Relaxed surfaces of Si3Ge2Be5N10 (P-4m2)

Miller indices refer to the conventional cell with roughly a = 2.9 Å, c = 20.3 Å. A slab's termination, or an adsorbate's site, needn't be the most stable one. Unless it was free, the lattice is the bulk crystal's, which may come from another functional.

A (1 1 10) slab (40 Be, 16 Ge, 80 N and 24 Si atoms), relaxed in r2SCAN:
160
Lattice="4.12 0 0 0 28.9548 0 0 0 24.2959" pbc="T T F"
N 3.229 4.129 6.903
N 3.101 7.27 6.877
N 3.199 10.099 6.865
N 3.059 13.211 6.985
N 3.208 1.262 7.079
Ge 3.959 5.771 7.07
Be 3.956 8.626 7.082
Ge 3.935 11.723 7.108
Be 3.989 2.656 7.181
N 3.129 15.965 7.178
N 3.152 18.847 7.173
N 3.167 24.523 7.234
Be 3.922 14.527 7.284
N 3.145 21.641 7.276
N 3.166 27.321 7.256
Si 3.908 17.431 7.404
Be 3.944 20.203 7.403
Be 3.962 25.883 7.43
Si 3.943 28.802 7.401
Si 3.923 23.111 7.485
Be 2.084 7.177 8.299
N 1.057 8.595 8.295
Ge 2.074 10.126 8.336
Be 2.101 1.25 8.41
N 1.088 2.667 8.39
Ge 2.1 4.199 8.37
N 1.103 5.75 8.409
N 1.073 11.667 8.448
Be 2.052 13.086 8.414
N 1.016 14.498 8.512
Si 2.049 15.9 8.52
N 1.071 17.344 8.543
Be 2.058 18.791 8.511
N 1.109 28.75 8.544
N 1.033 20.199 8.627
Si 2.064 21.598 8.619
N 1.085 23.041 8.628
Be 2.073 24.487 8.573
Si 2.083 27.3 8.598
N 1.051 25.899 8.655
N 3.128 7.115 9.8
N 3.139 1.201 9.931
Ge 0.047 2.739 9.941
N 3.123 4.264 9.945
Be 0.028 5.685 9.891
Ge 0.03 8.65 9.856
N 3.099 10.17 9.909
Be 0.002 11.59 9.926
N 3.099 13.026 9.929
Si 0 14.446 9.959
N 3.082 15.864 9.97
Be 4.11 17.303 10.037
N 3.1 18.736 10.041
Be 0.025 28.729 10.041
Si 0.006 20.157 10.063
N 3.091 21.575 10.072
Be 0.002 23.013 10.126
N 3.114 24.446 10.11
Si 0.022 25.868 10.095
N 3.11 27.289 10.055
N 1.066 5.64 11.3
Ge 2.098 7.169 11.328
Be 2.083 10.119 11.342
N 1.042 11.556 11.344
Si 2.071 12.977 11.345
Be 2.102 4.218 11.38
N 1.062 8.698 11.382
N 1.042 14.4 11.364
Be 2.066 15.835 11.395
N 1.033 17.274 11.427
Si 2.065 18.696 11.444
N 1.066 28.695 11.429
Ge 2.104 1.272 11.452
N 1.072 2.8 11.476
N 1.041 20.117 11.471
Be 2.071 21.552 11.497
N 1.043 22.99 11.524
Si 2.079 24.413 11.518
N 1.055 25.836 11.511
Be 2.091 27.27 11.483
N 3.132 4.171 12.82
Ge 0.044 5.699 12.844
Be 0.031 8.655 12.812
N 3.115 10.09 12.785
Si 0.019 11.512 12.778
N 3.103 12.936 12.772
Be 0.011 14.373 12.799
N 3.101 15.808 12.825
Be 0.042 2.753 12.915
N 3.126 7.23 12.867
Si 0.005 17.23 12.852
N 3.093 18.651 12.869
Be 0.006 20.091 12.901
N 3.102 21.525 12.932
N 3.122 27.228 12.914
N 3.126 1.33 12.996
Si 0.011 22.949 12.951
N 3.102 24.37 12.952
Be 0.023 25.807 12.954
Ge 0.038 28.756 12.967
N 1.05 8.636 14.241
Si 2.082 10.058 14.201
N 1.054 11.48 14.186
Be 2.062 12.913 14.169
N 1.031 14.351 14.223
Si 2.066 15.769 14.233
Be 2.085 7.196 14.254
N 1.04 17.189 14.255
Be 2.05 18.623 14.259
N 1.022 20.062 14.326
Si 2.06 21.48 14.337
Be 2.088 1.285 14.405
N 1.062 2.706 14.351
Ge 2.107 4.232 14.355
N 1.079 5.769 14.365
N 1.039 22.9 14.367
Be 2.062 24.336 14.37
N 1.039 25.756 14.387
Ge 2.09 27.275 14.44
N 1.068 28.81 14.496
N 3.111 10.026 15.641
Si 0.023 8.625 15.698
Be 0.013 11.439 15.723
N 3.145 12.885 15.668
Si 0.004 14.327 15.677
N 3.093 15.726 15.669
N 3.169 7.175 15.752
Be 4.118 17.134 15.785
N 3.131 18.582 15.752
Si 4.109 20.025 15.776
N 3.076 21.428 15.784
N 3.133 24.258 15.848
N 3.163 1.22 15.887
Ge 0.04 2.772 15.926
N 3.148 4.303 15.905
Be 0.041 5.721 15.886
Be 4.112 22.839 15.882
Ge 0.014 25.799 15.959
N 3.117 27.33 16.001
Be 0.024 28.749 15.997
Si 1.863 12.815 16.811
Si 1.883 7.124 16.895
Be 1.902 10.042 16.866
Be 1.884 15.722 16.893
Si 1.848 18.494 16.892
N 1.106 8.605 17.04
N 1.085 14.285 17.02
Be 1.862 21.398 17.012
Be 1.929 4.314 17.114
N 1.107 11.402 17.062
N 1.092 17.078 17.123
N 1.069 19.961 17.118
Ge 1.899 1.2 17.226
N 1.148 5.709 17.216
Ge 1.875 24.202 17.188
Be 1.896 27.299 17.213
N 0.999 22.715 17.311
N 1.169 2.841 17.393
N 1.139 25.826 17.431
N 1.041 28.656 17.419

A (001) slab (10 Be, 4 Ge, 20 N and 6 Si atoms), relaxed in r2SCAN with the first 22 atoms held:
40
Lattice="4.12 0 0 0 4.12 0 0 0 34.2473" pbc="T T F"
N 3.09 1.03 11.923
N 1.03 3.09 11.923
Si 0 0 12.906
Si 2.06 2.06 12.906
N 1.03 1.03 13.889
N 3.09 3.09 13.889
Be 2.06 0 14.89
Be 0 2.06 14.89
N 3.09 1.03 15.872
N 1.03 3.09 15.872
Ge 0 0 17
Ge 2.06 2.06 17
N 1.03 1.03 18.128
N 3.09 3.09 18.128
Be 2.06 0 19.109
Be 0 2.06 19.109
N 3.09 1.03 20.09
N 1.03 3.09 20.09
Ge 0 0 21.218
Ge 2.06 2.06 21.218
N 1.03 1.03 22.346
N 3.09 3.09 22.346
Be 2.06 0 7.384
N 3.058 0.998 7.954
N 1.062 3.122 7.954
Si 0 0 8.929
Si 2.06 2.06 8.929
N 1.016 1.044 9.919
N 3.104 3.076 9.919
Be 2.06 0 10.92
Be 0 2.06 10.922
Be 2.06 0 23.326
Be 0 2.06 23.329
N 3.076 1.016 24.328
N 1.044 3.104 24.328
Si 0 0 25.319
Si 2.06 2.06 25.319
N 0.998 1.062 26.294
N 3.122 3.058 26.294
Be 0 2.06 26.864

A (101) slab (20 Be, 8 Ge, 40 N and 12 Si atoms), relaxed in r2SCAN with the first 28 atoms held:
80
Lattice="2.9133 0 0 0 20.5548 0 0 0 25.5397" pbc="T T F"
Be 1.457 0.933 10.959
Ge 0 11.333 10.977
N 0 1.925 11.101
N 1.457 12.449 11.137
Be 1.457 4.862 11.522
Si 0 15.386 11.557
N 0 5.835 11.661
N 1.457 16.359 11.696
Be 1.457 9.039 12.12
Si 0 19.316 12.12
N 0 10.01 12.259
N 1.457 20.289 12.259
Si 0 2.692 12.683
Be 1.457 13.215 12.718
N 1.457 3.665 12.822
N 0 14.206 12.86
Ge 0 6.745 13.263
Be 1.457 17.144 13.28
N 1.457 7.861 13.423
N 0 18.137 13.422
Be 1.457 0.52 13.843
Ge 0 10.92 13.861
N 0 1.512 13.985
N 1.457 12.036 14.02
Be 1.457 4.449 14.406
Si 0 14.973 14.441
N 0 5.422 14.545
N 1.457 15.946 14.58
Be 1.457 13.934 7.041
N 1.457 12.176 7.198
Ge 0 7.656 7.326
N 0 14.574 7.282
N 1.457 8.744 7.655
Ge 0 11.405 7.806
Be 1.457 18.048 7.798
N 0 18.748 7.792
Be 1.457 1.471 8.344
N 0 2.192 8.318
Si 0 15.661 8.559
N 0 6.231 8.692
N 1.457 16.613 8.786
Be 1.457 5.371 8.872
Be 1.457 9.409 9.226
Si 0 19.686 9.193
N 0 10.418 9.344
N 1.457 0.093 9.394
Si 0 3.078 9.742
N 1.457 4.099 9.912
N 0 14.545 10.039
Be 1.457 13.75 10.141
Ge 0 7.153 10.358
Be 1.457 17.543 10.378
N 1.457 8.27 10.518
N 0 18.514 10.578
Si 0 18.923 14.992
Be 1.457 8.63 15.052
N 0 9.621 15.173
N 1.457 19.894 15.231
Si 0 2.411 15.463
N 1.457 3.252 15.586
Be 1.457 12.719 15.616
N 0 13.78 15.701
Be 1.457 16.752 16.117
Ge 0 6.185 16.297
N 0 17.683 16.296
N 1.457 7.328 16.372
Be 1.457 0.457 16.61
N 0 1.276 16.886
Ge 0 10.58 16.906
N 1.457 11.69 16.905
Si 0 14.632 17.159
N 1.457 15.376 17.554
N 0 4.934 17.676
Be 1.457 8.42 17.688
Si 0 18.548 17.811
N 0 9.093 17.948
Si 0 2.612 18.102
Be 1.457 4.546 18.189
N 1.457 19.057 18.36
N 1.457 2.919 18.823

A (100) slab (20 Be, 8 Ge, 40 N and 12 Si atoms), relaxed in r2SCAN with the first 40 atoms held:
80
Lattice="2.9133 0 0 0 20.3473 0 0 0 24.0965" pbc="T T F"
Be 1.457 1.985 9.863
N 0 2.988 9.863
Be 1.457 5.955 9.863
N 0 6.937 9.863
Be 1.457 10.174 9.863
N 0 11.155 9.863
Be 1.457 14.393 9.863
N 0 15.394 9.863
Be 1.457 18.362 9.863
N 0 19.364 9.863
Si 0 0 11.32
N 1.457 0.983 11.32
Si 0 3.971 11.32
N 1.457 4.954 11.32
Ge 0 8.065 11.32
N 1.457 9.193 11.32
Ge 0 12.283 11.32
N 1.457 13.41 11.32
Si 0 16.377 11.32
N 1.457 17.36 11.32
Be 1.457 1.985 12.777
N 0 2.988 12.777
Be 1.457 5.955 12.777
N 0 6.937 12.777
Be 1.457 10.174 12.777
N 0 11.155 12.777
Be 1.457 14.393 12.777
N 0 15.394 12.777
Be 1.457 18.362 12.777
N 0 19.364 12.777
Si 0 0 14.233
N 1.457 0.983 14.233
Si 0 3.971 14.233
N 1.457 4.954 14.233
Ge 0 8.065 14.233
N 1.457 9.193 14.233
Ge 0 12.283 14.233
N 1.457 13.41 14.233
Si 0 16.377 14.233
N 1.457 17.36 14.233
N 0 6.789 6.973
N 0 11.015 6.968
N 0 2.85 7.07
Be 1.457 6.104 7.136
Be 1.457 10.333 7.135
N 0 15.262 7.068
N 0 19.227 7.071
Be 1.457 2.163 7.172
Be 1.457 14.577 7.171
Be 1.457 18.54 7.172
Ge 0 8.027 8.287
Ge 0 12.246 8.288
N 1.457 0.955 8.423
Si 0 3.949 8.355
N 1.457 4.932 8.412
N 1.457 9.153 8.38
N 1.457 13.366 8.392
Si 0 16.356 8.357
N 1.457 17.335 8.424
Si 0 20.326 8.355
Be 1.457 6.121 15.5
Be 1.457 2.01 15.638
Be 1.457 18.368 15.638
N 0 2.96 15.69
N 0 6.888 15.743
Be 1.457 10.17 15.744
N 0 11.17 15.733
Be 1.457 14.344 15.683
N 0 15.373 15.688
N 0 19.324 15.692
Si 0 0.123 16.997
Si 0 16.506 16.959
Si 0 3.987 17.102
N 1.457 9.197 17.111
N 1.457 0.909 17.204
Ge 0 12.367 17.156
N 1.457 13.438 17.191
N 1.457 17.289 17.237
Ge 0 8.112 17.353
N 1.457 4.5 17.628

A (100) slab (20 Be, 8 Ge, 40 N and 12 Si atoms), relaxed in r2SCAN with the first 40 atoms held:
80
Lattice="2.9133 0 0 0 20.3473 0 0 0 24.0965" pbc="T T F"
Be 1.457 1.985 9.863
N 0 2.988 9.863
Be 1.457 5.955 9.863
N 0 6.937 9.863
Be 1.457 10.174 9.863
N 0 11.155 9.863
Be 1.457 14.393 9.863
N 0 15.394 9.863
Be 1.457 18.362 9.863
N 0 19.364 9.863
Si 0 0 11.32
N 1.457 0.983 11.32
Si 0 3.971 11.32
N 1.457 4.954 11.32
Ge 0 8.065 11.32
N 1.457 9.193 11.32
Ge 0 12.283 11.32
N 1.457 13.41 11.32
Si 0 16.377 11.32
N 1.457 17.36 11.32
Be 1.457 1.985 12.777
N 0 2.988 12.777
Be 1.457 5.955 12.777
N 0 6.937 12.777
Be 1.457 10.174 12.777
N 0 11.155 12.777
Be 1.457 14.393 12.777
N 0 15.394 12.777
Be 1.457 18.362 12.777
N 0 19.364 12.777
Si 0 0 14.233
N 1.457 0.983 14.233
Si 0 3.971 14.233
N 1.457 4.954 14.233
Ge 0 8.065 14.233
N 1.457 9.193 14.233
Ge 0 12.283 14.233
N 1.457 13.41 14.233
Si 0 16.377 14.233
N 1.457 17.36 14.233
N 0 6.791 6.972
N 0 11.014 6.969
N 0 2.85 7.072
Be 1.457 6.105 7.137
Be 1.457 10.331 7.135
N 0 15.261 7.07
N 0 19.227 7.073
Be 1.457 2.162 7.175
Be 1.457 14.575 7.173
Be 1.457 18.538 7.175
Ge 0 8.027 8.287
Ge 0 12.246 8.289
N 1.457 0.957 8.422
Si 0 3.952 8.356
N 1.457 4.934 8.412
N 1.457 9.153 8.38
N 1.457 13.366 8.392
Si 0 16.358 8.358
N 1.457 17.336 8.423
Si 0 20.328 8.356
Be 1.457 6.108 15.517
Be 1.457 18.378 15.632
Be 1.457 2 15.651
N 0 2.966 15.69
N 0 6.889 15.744
Be 1.457 10.183 15.74
N 0 11.17 15.738
Be 1.457 14.342 15.687
N 0 15.377 15.685
N 0 19.322 15.692
Si 0 0.115 17.019
Si 0 16.507 16.954
Si 0 4.016 17.076
N 1.457 9.191 17.128
N 1.457 0.927 17.174
Ge 0 12.367 17.187
N 1.457 13.453 17.179
Ge 0 8.12 17.328
N 1.457 17.278 17.252
N 1.457 4.567 17.576
